Relaxed crystal structures

WSiO4 (Cc), relaxed in r2SCAN+U:
{"group": "Cc", "cell": {"a": 6.005, "b": 9.259, "c": 5.368, "beta": 121.51}, "sites": [["W", "4a", 0, 0.1169, 0], ["Si", "4a", 0.0242, 0.3691, 0.5182], ["O", "4a", 0.0049, 0.2752, 0.7531], ["O", "4a", 0.1237, 0.2814, 0.3268], ["O", "4a", 0.2561, 0.0339, 0.8594], ["O", "4a", 0.2937, 0.4669, 0.677]]}

WSiO4 (I41/amd), no spin, relaxed in r2SCAN+U:
{"group": "I4_1/amd", "origin": 2, "cell": {"a": 6.597, "c": 5.822}, "sites": [["W", "4a", 0, 0.75, 0.125], ["Si", "4b", 0, 0.25, 0.375], ["O", "16h", 0, 0.0731, 0.1833]]}

W2O3 (R-3c), relaxed in r2SCAN+U:
{"group": "R-3c", "cell": {"a": 5.501, "c": 14.21}, "sites": [["W", "12c", 0, 0, 0.3536], ["O", "18e", 0.293, 0, 0.25]]}

AlWO4 (P-1), relaxed in r2SCAN+U:
{"group": "P-1", "cell": {"a": 4.509, "b": 5.394, "c": 4.855, "alpha": 91.59, "beta": 91.77, "gamma": 88.62}, "sites": [["W", "2i", 0.0092, 0.145, 0.2219], ["Al", "2i", 0.4918, 0.6383, 0.2635], ["O", "2i", 0.2639, 0.1371, 0.9036], ["O", "2i", 0.7793, 0.1256, 0.589], ["O", "2i", 0.2807, 0.3779, 0.4098], ["O", "2i", 0.7319, 0.3744, 0.0831]]}

WBO3 (C2/c), relaxed in r2SCAN+U:
{"group": "C2/c", "cell": {"a": 9.134, "b": 8.759, "c": 4.586, "beta": 98.28}, "sites": [["W", "4e", 0, 0.8897, 0.25], ["W", "4e", 0, 0.2792, 0.25], ["B", "8f", 0.3045, 0.0763, 0.1998], ["O", "8f", 0.1372, 0.0852, 0.159], ["O", "8f", 0.3652, 0.2114, 0.3403], ["O", "8f", 0.3507, 0.0569, 0.8982]]}

WBO3 (C2/c), relaxed in r2SCAN:
{"group": "C2/c", "cell": {"a": 9.548, "b": 8.022, "c": 4.558, "beta": 99.36}, "sites": [["W", "4e", 0, 0.9085, 0.25], ["W", "4e", 0, 0.249, 0.25], ["B", "8f", 0.3144, 0.0772, 0.1918], ["O", "8f", 0.1558, 0.08, 0.1402], ["O", "8f", 0.3687, 0.2257, 0.3469], ["O", "8f", 0.3627, 0.0664, 0.8941]]}
